Relaxed surfaces of MnTe2O5 (P42/nbc)

Miller indices refer to the conventional cell with roughly a = 8.8 Å, c = 13.0 Å. A slab's termination, or an adsorbate's site, needn't be the most stable one. Unless it was free, the lattice is the bulk crystal's, which may come from another functional.

A (110) slab (16 Mn, 80 O and 32 Te atoms), relaxed in r2SCAN with the first 100 atoms held:
128
Lattice="12.4334 0 0 0 12.9427 0 0 0 28.5776" pbc="T T F"
Te 2.946 1.515 10.538
Te 9.488 4.956 10.538
Te 3.271 7.987 10.538
Te 9.162 11.427 10.538
O 8.393 0.619 10.567
O 4.04 5.853 10.567
O 10.257 7.09 10.567
O 2.176 12.324 10.567
O 11.024 1.745 10.765
O 1.409 4.727 10.765
O 7.626 8.216 10.765
O 4.808 11.198 10.765
Mn 0 0 11.18
Mn 6.217 0 11.18
Mn 0 3.236 11.18
O 3.783 3.236 11.18
Mn 6.217 3.236 11.18
O 8.651 3.236 11.18
Mn 0 6.471 11.18
Mn 6.217 6.471 11.18
Mn 0 9.707 11.18
O 2.434 9.707 11.18
Mn 6.217 9.707 11.18
O 9.999 9.707 11.18
O 1.409 1.745 11.596
O 11.024 4.727 11.596
O 4.808 8.216 11.596
O 7.626 11.198 11.596
O 4.04 0.619 11.794
Te 9.488 1.515 11.823
Te 2.946 4.956 11.823
O 8.393 5.853 11.794
O 2.176 7.09 11.794
Te 9.162 7.987 11.823
Te 3.271 11.427 11.823
O 10.257 12.324 11.794
O 6.633 1.745 12.589
O 5.801 4.727 12.589
O 12.018 8.216 12.589
O 0.416 11.198 12.589
O 11.82 0.619 13.357
O 0.614 5.853 13.357
O 6.831 7.09 13.357
O 5.603 12.324 13.357
O 0 3.236 13.614
O 6.217 9.707 13.614
Te 5.574 1.515 14.126
Te 6.859 4.956 14.126
Te 0.643 7.987 14.126
Te 11.791 11.427 14.126
Te 0.643 1.515 14.452
Te 11.791 4.956 14.452
Te 5.574 7.987 14.452
Te 6.859 11.427 14.452
O 6.217 3.236 14.963
O 0 9.707 14.963
O 6.831 0.619 15.221
O 5.603 5.853 15.221
O 11.82 7.09 15.221
O 0.614 12.324 15.221
O 12.018 1.745 15.988
O 0.416 4.727 15.988
O 6.633 8.216 15.988
O 5.801 11.198 15.988
O 2.176 0.619 16.783
Te 9.162 1.515 16.754
Te 3.271 4.956 16.754
O 10.257 5.853 16.783
O 4.04 7.09 16.783
Te 9.488 7.987 16.754
Te 2.946 11.427 16.754
O 8.393 12.324 16.783
O 4.808 1.745 16.981
O 7.626 4.727 16.981
O 1.409 8.216 16.981
O 11.024 11.198 16.981
Mn 0 0 17.397
Mn 6.217 0 17.397
Mn 0 3.236 17.397
O 2.434 3.236 17.397
Mn 6.217 3.236 17.397
O 9.999 3.236 17.397
Mn 0 6.471 17.397
Mn 6.217 6.471 17.397
Mn 0 9.707 17.397
O 3.783 9.707 17.397
Mn 6.217 9.707 17.397
O 8.651 9.707 17.397
O 7.626 1.745 17.813
O 4.808 4.727 17.813
O 11.024 8.216 17.813
O 1.409 11.198 17.813
O 10.257 0.619 18.011
Te 3.271 1.515 18.04
Te 9.162 4.956 18.04
O 2.176 5.853 18.011
O 8.393 7.09 18.011
Te 2.946 7.987 18.04
Te 9.488 11.427 18.04
O 4.04 12.324 18.011
O 6.217 3.236 7.489
O 0 9.707 7.49
O 4.203 1.167 7.593
O 8.231 5.304 7.593
O 2.016 7.641 7.596
O 10.418 11.773 7.596
Te 5.941 1.375 7.961
Te 6.492 5.096 7.961
Te 0.277 7.847 7.961
Te 12.157 11.567 7.961
O 5.805 1.597 9.852
O 6.628 4.875 9.852
O 0.411 8.069 9.853
O 12.022 11.346 9.853
O 0.412 1.597 18.726
O 12.022 4.875 18.726
O 5.806 8.069 18.725
O 6.628 11.346 18.725
Te 0.276 1.375 20.617
Te 12.158 5.096 20.617
Te 5.94 7.847 20.616
Te 6.493 11.567 20.616
O 2.014 1.167 20.985
O 10.42 5.304 20.985
O 4.201 7.641 20.982
O 8.232 11.773 20.982
O 0 3.236 21.088
O 6.217 9.707 21.088

A (110) slab with OH added as an adsorbate (1 H, 16 Mn, 81 O and 32 Te atoms, net moment 1 μB), relaxed in r2SCAN with the first 114 atoms held:
130
Lattice="12.4334 0 0 0 12.9427 0 0 0 28.5776" pbc="T T F"
O 6.217 3.236 6.239
O 0 9.707 6.24
O 4.203 1.167 6.343
O 8.231 5.304 6.343
O 2.016 7.641 6.346
O 10.418 11.773 6.346
Te 5.941 1.375 6.711
Te 6.492 5.096 6.711
Te 0.277 7.847 6.711
Te 12.157 11.567 6.711
O 5.805 1.597 8.602
O 6.628 4.875 8.602
O 0.411 8.069 8.603
O 12.022 11.346 8.603
O 8.393 0.619 9.317
Te 2.946 1.515 9.288
Te 9.488 4.956 9.288
O 4.04 5.853 9.317
O 10.257 7.09 9.317
Te 3.271 7.987 9.288
Te 9.162 11.427 9.288
O 2.176 12.324 9.317
O 11.024 1.745 9.515
O 1.409 4.727 9.515
O 7.626 8.216 9.515
O 4.808 11.198 9.515
Mn 0 0 9.93
Mn 6.217 0 9.93
Mn 0 3.236 9.93
O 3.783 3.236 9.93
Mn 6.217 3.236 9.93
O 8.651 3.236 9.93
Mn 0 6.471 9.93
Mn 6.217 6.471 9.93
Mn 0 9.707 9.93
O 2.434 9.707 9.93
Mn 6.217 9.707 9.93
O 9.999 9.707 9.93
O 1.409 1.745 10.346
O 11.024 4.727 10.346
O 4.808 8.216 10.346
O 7.626 11.198 10.346
O 4.04 0.619 10.544
O 8.393 5.853 10.544
O 2.176 7.09 10.544
O 10.257 12.324 10.544
Te 9.488 1.515 10.573
Te 2.946 4.956 10.573
Te 9.162 7.987 10.573
Te 3.271 11.427 10.573
O 6.633 1.745 11.339
O 5.801 4.727 11.339
O 12.018 8.216 11.339
O 0.416 11.198 11.339
O 11.82 0.619 12.107
O 0.614 5.853 12.107
O 6.831 7.09 12.107
O 5.603 12.324 12.107
O 0 3.236 12.364
O 6.217 9.707 12.364
Te 5.574 1.515 12.876
Te 6.859 4.956 12.876
Te 0.643 7.987 12.876
Te 11.791 11.427 12.876
Te 0.643 1.515 13.202
Te 11.791 4.956 13.202
Te 5.574 7.987 13.202
Te 6.859 11.427 13.202
O 6.217 3.236 13.713
O 0 9.707 13.713
O 6.831 0.619 13.971
O 5.603 5.853 13.971
O 11.82 7.09 13.971
O 0.614 12.324 13.971
O 12.018 1.745 14.738
O 0.416 4.727 14.738
O 6.633 8.216 14.738
O 5.801 11.198 14.738
O 2.176 0.619 15.533
Te 9.162 1.515 15.504
Te 3.271 4.956 15.504
O 10.257 5.853 15.533
O 4.04 7.09 15.533
Te 9.488 7.987 15.504
Te 2.946 11.427 15.504
O 8.393 12.324 15.533
O 4.808 1.745 15.731
O 7.626 4.727 15.731
O 1.409 8.216 15.731
O 11.024 11.198 15.731
Mn 0 0 16.147
Mn 6.217 0 16.147
Mn 0 3.236 16.147
O 2.434 3.236 16.147
Mn 6.217 3.236 16.147
O 9.999 3.236 16.147
Mn 0 6.471 16.147
Mn 6.217 6.471 16.147
Mn 0 9.707 16.147
O 3.783 9.707 16.147
Mn 6.217 9.707 16.147
O 8.651 9.707 16.147
O 7.626 1.745 16.563
O 4.808 4.727 16.563
O 11.024 8.216 16.563
O 1.409 11.198 16.563
O 10.257 0.619 16.761
Te 3.271 1.515 16.79
Te 9.162 4.956 16.79
O 2.176 5.853 16.761
O 8.393 7.09 16.761
Te 2.946 7.987 16.79
Te 9.488 11.427 16.79
O 4.04 12.324 16.761
O 0.378 1.595 17.45
O 12.016 4.9 17.487
O 5.834 8.071 17.456
O 6.629 11.38 17.488
O 0.009 9.693 17.954
H 0.705 10.306 18.233
Te 6.189 11.441 19.348
Te 0.402 1.562 19.357
O 1.14 3.385 19.408
Te 12.392 4.936 19.36
Te 5.786 8.068 19.364
O 5.021 9.885 19.374
O 1.937 0.66 19.567
O 4.257 7.165 19.59
O 10.888 4.149 19.941
O 7.675 10.683 20.005

A (110) slab (16 Mn, 80 O and 32 Te atoms), relaxed in r2SCAN+U with the first 52 atoms held:
128
Lattice="12.4651 0 0 0 12.9671 0 0 0 28.6024" pbc="T T F"
O 7.651 1.744 11.606
O 4.814 4.74 11.606
O 11.046 8.227 11.606
O 1.419 11.223 11.606
O 10.277 0.622 11.804
Te 3.28 1.518 11.823
Te 9.185 4.966 11.823
O 2.188 5.861 11.804
O 8.42 7.106 11.804
Te 2.953 8.001 11.823
Te 9.512 11.449 11.823
O 4.045 12.345 11.804
O 0.421 1.744 12.604
O 12.044 4.74 12.604
O 5.811 8.227 12.604
O 6.654 11.223 12.604
O 5.613 0.622 13.373
O 6.852 5.861 13.373
O 0.619 7.106 13.373
O 11.846 12.345 13.373
O 6.233 3.242 13.632
O 0 9.725 13.632
Te 11.827 1.518 14.138
Te 0.638 4.966 14.138
Te 6.871 8.001 14.138
Te 5.595 11.449 14.138
Te 6.871 1.518 14.465
Te 5.595 4.966 14.465
Te 11.827 8.001 14.465
Te 0.638 11.449 14.465
O 0 3.242 14.97
O 6.233 9.725 14.97
O 0.619 0.622 15.23
O 11.846 5.861 15.23
O 5.613 7.106 15.23
O 6.852 12.345 15.23
O 5.811 1.744 15.999
O 6.654 4.74 15.999
O 0.421 8.227 15.999
O 12.044 11.223 15.999
O 8.42 0.622 16.798
Te 2.953 1.518 16.779
Te 9.512 4.966 16.779
O 4.045 5.861 16.798
O 10.277 7.106 16.798
Te 3.28 8.001 16.779
Te 9.185 11.449 16.779
O 2.188 12.345 16.798
O 11.046 1.744 16.996
O 1.419 4.74 16.996
O 7.651 8.227 16.996
O 4.814 11.223 16.996
O 0 3.242 7.523
O 6.233 9.725 7.523
O 10.463 1.156 7.57
O 2.002 5.328 7.57
O 8.238 7.641 7.571
O 4.227 11.809 7.571
Te 12.196 1.369 7.954
Te 0.269 5.115 7.954
Te 6.505 7.852 7.954
Te 5.96 11.598 7.954
O 12.035 1.571 9.845
O 0.43 4.913 9.845
O 6.663 8.054 9.845
O 5.802 11.397 9.845
Te 9.208 1.519 10.539
Te 3.257 4.964 10.539
Te 9.489 8.003 10.539
Te 2.976 11.448 10.539
O 2.18 0.589 10.57
O 10.285 5.895 10.57
O 4.053 7.072 10.57
O 8.413 12.378 10.57
O 4.857 1.769 10.822
O 7.608 4.714 10.822
O 1.375 8.253 10.822
O 11.09 11.198 10.822
Mn 0 3.242 11.081
Mn 6.233 9.725 11.081
O 2.428 3.242 11.21
O 10.037 3.242 11.21
O 3.805 9.725 11.209
O 8.661 9.726 11.209
Mn 0.006 0.01 11.274
Mn 6.226 6.494 11.274
Mn 12.459 6.473 11.274
Mn 6.239 12.957 11.274
Mn 6.233 3.242 11.448
Mn 0 9.725 11.448
Mn 0 3.242 17.154
Mn 6.233 9.725 17.154
Mn 6.226 0.01 17.328
Mn 0.007 6.494 17.328
Mn 6.239 6.473 17.328
Mn 12.458 12.957 17.328
O 3.805 3.242 17.392
O 8.66 3.242 17.392
O 2.428 9.725 17.393
O 10.037 9.726 17.393
Mn 6.233 3.242 17.521
Mn 0 9.725 17.522
O 1.375 1.769 17.781
O 11.09 4.714 17.781
O 4.858 8.253 17.781
O 7.608 11.198 17.781
O 4.052 0.589 18.032
O 8.413 5.895 18.032
O 2.18 7.072 18.032
O 10.285 12.378 18.032
Te 9.489 1.519 18.063
Te 2.976 4.964 18.063
Te 9.209 8.003 18.063
Te 3.257 11.448 18.063
O 6.663 1.571 18.757
O 5.803 4.913 18.757
O 12.035 8.054 18.758
O 0.43 11.397 18.758
Te 6.502 1.369 20.648
Te 5.963 5.115 20.648
Te 12.193 7.852 20.648
Te 0.272 11.598 20.648
O 8.235 1.156 21.032
O 4.23 5.328 21.032
O 10.459 7.641 21.032
O 2.006 11.809 21.032
O 6.233 3.242 21.079
O 0 9.725 21.079

A (100) slab (16 Mn, 80 O and 32 Te atoms), relaxed in r2SCAN+U with the first 68 atoms held:
128
Lattice="8.8142 0 0 0 12.9671 0 0 0 31.9084" pbc="T T F"
Mn 2.204 0 11.547
Mn 2.204 3.242 11.547
Mn 2.204 6.484 11.547
Mn 2.204 9.725 11.547
O 3.505 1.744 12.252
O 0.902 11.223 12.252
O 0.219 5.861 12.656
O 4.188 7.106 12.656
O 2.909 4.74 12.848
O 1.498 8.227 12.848
Te 4.743 4.966 13.184
Te 8.479 8.001 13.184
O 0.473 3.242 13.278
O 3.934 9.725 13.278
Te 8.247 1.518 13.415
Te 4.974 11.449 13.415
O 1.095 0.622 13.532
O 3.312 12.345 13.532
O 5.502 0.622 13.969
O 7.72 12.345 13.969
Te 3.84 1.518 14.086
Te 0.567 11.449 14.086
O 4.88 3.242 14.224
O 8.341 9.725 14.224
Te 0.336 4.966 14.317
Te 4.072 8.001 14.317
O 7.316 4.74 14.653
O 5.905 8.227 14.653
O 4.626 5.861 14.845
O 8.596 7.106 14.845
O 7.912 1.744 15.249
O 5.31 11.223 15.249
Mn 6.611 0 15.954
Mn 6.611 3.242 15.954
Mn 6.611 6.484 15.954
Mn 6.611 9.725 15.954
O 5.31 1.744 16.659
O 7.912 11.223 16.659
O 8.596 5.861 17.063
O 4.626 7.106 17.063
O 5.905 4.74 17.255
O 7.316 8.227 17.255
Te 4.072 4.966 17.591
Te 0.336 8.001 17.591
O 8.341 3.242 17.685
O 4.88 9.725 17.685
Te 0.567 1.518 17.822
Te 3.84 11.449 17.822
O 7.72 0.622 17.939
O 5.502 12.345 17.939
O 3.312 0.622 18.376
O 1.095 12.345 18.376
Te 4.974 1.518 18.493
Te 8.247 11.449 18.493
O 3.934 3.242 18.631
O 0.473 9.725 18.631
Te 8.479 4.966 18.724
Te 4.743 8.001 18.724
O 1.498 4.74 19.06
O 2.909 8.227 19.06
O 4.188 5.861 19.252
O 0.219 7.106 19.252
O 0.902 1.744 19.656
O 3.505 11.223 19.656
Mn 2.204 0 20.361
Mn 2.204 3.242 20.361
Mn 2.204 6.484 20.361
Mn 2.204 9.725 20.361
O 5.142 1.887 7.898
Mn 6.917 2.822 7.863
Mn 6.304 10.145 7.863
O 8.079 11.08 7.898
O 0.04 6.106 8.093
O 4.367 6.861 8.093
O 8.777 3.444 8.518
O 6.019 4.543 8.516
O 7.203 8.424 8.516
O 4.445 9.524 8.518
Te 4.196 4.885 8.696
Te 0.211 8.082 8.696
O 7.789 1.052 8.782
O 5.433 11.916 8.782
Te 0.761 1.562 8.917
Te 3.647 11.405 8.917
O 3.334 0.513 9.573
O 1.074 12.454 9.573
Te 4.904 1.548 9.706
Te 8.624 5.121 9.704
Te 4.598 7.846 9.704
Te 8.317 11.419 9.706
O 3.922 3.172 10.007
O 0.485 9.795 10.007
O 1.59 4.854 10.235
O 2.817 8.113 10.235
O 4.269 5.8 10.368
O 0.138 7.167 10.368
O 0.923 1.821 10.768
O 3.485 11.146 10.768
O 3.436 1.729 21.061
O 0.971 11.238 21.061
O 0.222 5.839 21.558
O 4.185 7.128 21.558
O 2.849 4.789 21.667
O 1.558 8.178 21.667
Te 4.67 4.91 22.111
Te 8.552 8.057 22.111
O 1.085 0.628 22.329
Te 8.263 1.592 22.347
O 0.585 3.217 22.287
O 3.822 9.75 22.287
Te 4.958 11.375 22.347
O 3.322 12.339 22.329
O 5.496 0.722 22.677
O 7.725 12.246 22.677
Te 3.77 1.474 22.883
Te 0.638 11.493 22.883
O 4.614 3.241 23.101
O 8.607 9.726 23.101
Te 0.409 4.968 23.217
Te 3.998 7.999 23.217
O 7.424 4.719 23.644
O 5.798 8.248 23.644
O 4.619 5.832 23.783
O 8.602 7.135 23.783
O 7.928 1.518 24.183
Mn 6.611 6.484 24.217
O 5.294 11.449 24.183
Mn 6.611 0 24.315

A (211) slab (24 Mn, 120 O and 48 Te atoms), relaxed in r2SCAN+U with the first 68 atoms held:
192
Lattice="15.6791 0 0 -5.7692 17.0365 0 0 0 25.7706" pbc="T T F"
Te 1.574 6.338 10.911
Mn 1.442 2.581 11
Mn -1.442 11.099 11
Te -1.574 7.343 11.088
O 10.787 5.371 11.335
O 7.902 13.889 11.335
Te 5.892 14.054 11.396
O -0.101 5.653 11.462
O 3.825 14.996 11.474
O -0.6 16.047 11.638
O -0.528 2.746 11.724
O 2.415 4.701 11.74
O 9.925 12.127 11.674
O -0.47 13.219 11.74
O -3.276 16.379 11.662
Te 9.283 6.641 11.782
O 7.202 7.551 11.849
Mn 4.123 1.022 11.942
O 4.725 3.299 11.861
Mn 1.239 9.54 11.942
Te 1.541 13.197 11.914
O 13.303 4.682 12.049
O -3.078 11.994 11.979
Te -1.818 14.684 12.07
Te 11.628 3.877 12.399
O 1.95 7.415 12.403
O 4.762 6.087 12.509
O 3.412 9.987 12.496
O -0.935 9.823 12.595
Te 6.806 2.935 12.698
O 3.607 12.828 12.785
Te 9.25 13.5 12.785
O 2.285 2.035 12.85
O 8.439 5.408 12.92
Mn 3.92 7.98 12.885
Mn 1.035 16.499 12.885
Te 11.384 10.979 12.985
O 1.348 11.651 12.986
Te 3.918 4.507 13.072
O 5.89 14.656 13.175
O 5.962 1.355 13.261
O 1.543 14.492 13.274
O 8.775 0.027 13.368
Te -0.904 3.566 13.371
O 13.101 2.76 13.722
Te 6.773 9.795 13.701
Mn 6.601 6.421 13.828
O 8.033 12.485 13.792
Mn 3.716 14.939 13.828
O 5.999 4.143 13.909
Te 3.414 11.282 13.856
O -2.247 16.928 13.922
Te 1.441 0.802 13.988
O 8.309 2.741 14.031
O 11.252 4.697 14.046
O 5.424 11.26 14.031
O 8.231 8.1 14.109
O 5.555 8.432 14.133
O 10.709 12.352 14.097
O 10.825 1.789 14.309
O 1.13 9.483 14.297
O -0.062 2.072 14.435
Te -0.937 10.425 14.374
O -2.947 10.59 14.435
Te 12.298 0.1 14.683
Mn 9.282 4.861 14.771
Mn 6.397 13.38 14.771
Te 9.15 1.105 14.859
O 0.461 4.238 6.635
O -1.972 13.113 6.696
O 10.451 2.887 7.355
O 7.793 11.412 7.42
Te 6.234 12.488 7.45
O 7.681 6.308 7.591
O 0.044 11.216 7.568
Te 12.304 2.708 7.733
Te 1.119 2.968 7.703
O 3.052 3.358 7.738
O 9.863 9.761 7.816
Mn 9.658 1.143 7.92
O 4.997 1.296 7.948
O 10.219 5.727 7.913
O 7.04 14.15 7.927
Mn 9.112 7.827 8.124
Te -0.994 12.763 8.146
O 7.769 1.44 8.388
Te 8.609 4.942 8.378
O 2.773 10.897 8.373
O 11.837 1.017 8.468
Mn 6.249 15.978 8.488
O 5.091 9.075 8.717
Te 1.141 9.965 8.668
O 9.886 12.599 8.706
O 4.06 16.287 8.838
O 8.412 16.311 8.825
Te 11.947 9.363 8.884
O 14.355 2.116 8.951
Te 4.373 2.729 9.043
Te 8.979 10.963 9.001
Te 6.447 0.323 9.075
O 5.62 12.127 9.121
O -2.29 11.753 9.185
O 12.356 3.827 9.253
Mn 8.772 14.271 9.255
O 0.806 3.817 9.407
Mn 11.677 5.814 9.357
O 10.985 7.81 9.357
O 7.782 8.698 9.438
O -1.997 6.276 9.608
Te 4.089 10.167 9.874
Te -3.85 16.03 9.913
O 3.105 1.744 10.033
Mn -1.205 4.187 10.034
O 11.003 10.514 10.028
Te 14.31 0.645 10.097
O 8.521 5.881 10.141
Te 6.271 7.782 10.083
O 2.546 9.008 10.099
Mn -4.077 12.67 10.058
O 0.533 0.545 10.331
O -2.382 9.044 10.298
O 0.556 10.827 10.259
O -2.513 14.41 10.258
O 10.546 14.723 10.281
O 5.762 1.504 10.368
O 0.104 8.005 10.536
O 6.147 15.732 10.555
Te 3.883 16.703 10.701
O 1.973 16.783 10.702
O 5.205 8.91 11.221
O -0.25 15.568 14.55
O 2.981 7.694 15.068
Te 1.071 7.776 15.07
O -1.192 8.746 15.215
O 4.851 16.474 15.235
O 4.964 5.94 15.404
O 10.191 6.897 15.44
O 10.089 9.756 15.489
O 7.468 10.069 15.513
O 4.399 13.653 15.512
O 7.337 15.435 15.472
O 2.203 1.562 15.63
Mn 11.93 3.255 15.736
O 7.621 5.7 15.739
Te 12.093 6.797 15.674
Mn 9.033 11.81 15.712
O 9.632 13.965 15.742
O 2.409 15.472 15.671
Te -1.316 16.697 15.687
Te 8.805 8.449 15.858
Te 0.866 14.312 15.897
O 12.722 1.166 16.163
O -2.827 15.781 16.332
Mn 14.727 1.628 16.413
O 9.918 3.627 16.364
O 9.649 16.669 16.414
O 14.049 3.615 16.517
Mn 11.862 10.208 16.515
O 7.246 12.728 16.586
Te 6.353 4.717 16.731
Te 4.278 7.122 16.696
O -0.663 12.351 16.651
O 12.05 5.326 16.818
Te -4.024 13.516 16.77
O 0.895 8.192 16.932
O 12.222 8.167 16.946
Te 8.688 15.116 16.886
O 10.748 11.879 17.065
Te 3.814 14.516 17.102
O -0.136 15.404 17.054
O -1.112 6.425 17.304
Mn -1.293 8.501 17.283
Te 2.115 2.501 17.392
O 2.958 6.006 17.385
O 2.183 13.583 17.398
Te 5.954 11.721 17.633
Mn -4.157 16.652 17.647
O 5.731 6.153 17.823
O -2.085 10.328 17.844
O 0.506 1.715 17.858
Mn 1.068 6.3 17.851
O 7.674 4.089 18.036
Te -1.579 4.733 18.037
O -4.908 14.718 17.955
Te 9.609 4.472 18.069
O 3.044 1.134 18.18
O 4.912 13.267 18.204
Te -1.279 11.99 18.321
O -2.837 13.066 18.35
O 0.274 4.555 18.415
O 10.265 3.196 19.132
O 6.936 11.385 19.084

A (001) slab (8 Mn, 40 O and 16 Te atoms), relaxed in r2SCAN+U:
64
Lattice="8.8142 0 0 0 8.8142 0 0 0 27.2471" pbc="T T F"
Mn 6.611 6.611 7.542
O 7.83 4.966 7.578
O 5.391 8.255 7.578
O 1.239 0.072 7.858
O 3.168 4.335 7.858
Te 8.49 0.476 8.656
Te 4.731 3.931 8.656
Te 0.497 4.861 8.704
Te 3.91 8.36 8.704
O 3.76 1.377 8.978
O 0.647 3.03 8.978
O 5.357 5.72 8.955
O 7.865 7.501 8.955
Mn 2.204 2.204 10.167
O 8.368 5.106 10.435
O 4.853 8.115 10.435
O 0.382 0.676 10.47
O 4.025 3.731 10.47
Mn 6.611 6.611 10.453
O 2.881 0.907 11.833
O 1.526 3.5 11.833
O 5.946 5.29 11.94
O 7.275 7.931 11.94
Te 4.703 0.538 12.088
Te 8.519 3.869 12.088
Te 4.115 4.956 12.123
Te 0.292 8.265 12.123
O 0.178 1.104 13.046
O 4.229 3.303 13.046
O 8.633 5.508 13.045
O 4.588 7.714 13.045
Mn 2.204 2.204 13.552
Mn 6.611 6.611 13.696
O 4.227 1.1 14.203
O 0.18 3.307 14.203
O 4.586 5.51 14.2
O 8.636 7.711 14.2
Te 8.522 0.549 15.123
Te 4.699 3.858 15.123
Te 0.296 4.946 15.158
Te 4.112 8.275 15.158
O 1.54 0.882 15.306
O 2.867 3.525 15.306
O 7.289 5.314 15.415
O 5.933 7.907 15.415
O 3.958 0.695 16.814
Mn 2.204 2.204 16.792
O 0.449 3.712 16.814
O 4.79 5.083 16.776
O 8.431 8.138 16.776
Mn 6.611 6.611 17.081
O 0.954 1.312 18.289
O 3.453 3.095 18.289
O 8.162 5.784 18.274
O 5.059 7.437 18.274
Te 4.904 0.454 18.543
Te 8.317 3.953 18.543
Te 4.083 4.882 18.59
Te 0.324 8.339 18.59
O 5.643 4.472 19.39
O 7.579 8.749 19.39
O 3.424 0.559 19.672
Mn 2.204 2.204 19.705
O 0.983 3.849 19.672
